Relaxed surfaces of Pd5Se4 (I4/m)

Miller indices refer to the conventional cell with roughly a = 9.4 Å, c = 3.7 Å. A slab's termination, or an adsorbate's site, needn't be the most stable one. Unless it was free, the lattice is the bulk crystal's, which may come from another functional.

A (110) slab (10 Pd and 8 Se atoms), relaxed in r2SCAN:
18
Lattice="3.819 0 0 1.9095 6.6301 0 0 0 25.3132" pbc="T T F"
Se 3.819 5.526 7.155
Pd 3.819 0.579 7.357
Se 1.91 2.161 7.787
Pd 1.91 4.454 8.917
Pd 3.819 6.611 9.42
Pd 3.819 2.259 9.794
Se 3.819 4.548 10.773
Se 1.91 1.484 11.408
Pd 1.91 6.143 11.61
Pd 1.91 0.487 13.703
Se 1.91 5.146 13.905
Se 3.819 2.082 14.54
Pd 3.819 4.371 15.519
Pd 3.819 0.019 15.893
Pd 1.91 2.176 16.397
Se 1.91 4.469 17.526
Pd 3.819 6.051 17.957
Se 3.819 1.104 18.158

A (130) slab (20 Pd and 16 Se atoms), relaxed in r2SCAN:
36
Lattice="3.819 0 0 1.9095 14.8254 0 0 0 28.1965" pbc="T T F"
Se 1.91 14.782 7.2
Pd 1.91 1.555 8.149
Pd 3.819 13.433 8.323
Se 3.819 2.705 9.221
Se 1.91 12.529 9.684
Pd 3.819 0.215 9.831
Se 1.91 5.833 10.146
Pd 3.819 7.293 10.966
Pd 3.819 4.193 11.238
Pd 1.91 1.905 11.281
Pd 3.819 13.65 11.5
Se 1.91 8.55 11.888
Se 3.819 0.391 12.29
Pd 1.91 6.073 12.692
Se 3.819 11.48 12.962
Se 1.91 3.586 13.073
Pd 1.91 13.088 13.768
Pd 1.91 9.928 13.901
Pd 3.819 7.863 14.296
Pd 3.819 4.703 14.429
Se 3.819 14.204 15.123
Se 1.91 6.311 15.235
Pd 3.819 11.717 15.504
Se 3.819 2.574 15.907
Se 3.819 9.241 16.309
Pd 1.91 4.141 16.697
Pd 1.91 1.06 16.915
Pd 1.91 13.597 16.959
Pd 1.91 10.498 17.231
Se 3.819 11.957 18.05
Pd 3.819 2.75 18.365
Se 3.819 5.262 18.512
Se 3.819 0.26 18.976
Pd 1.91 4.357 19.873
Pd 1.91 1.41 20.048
Se 3.819 3.008 20.997
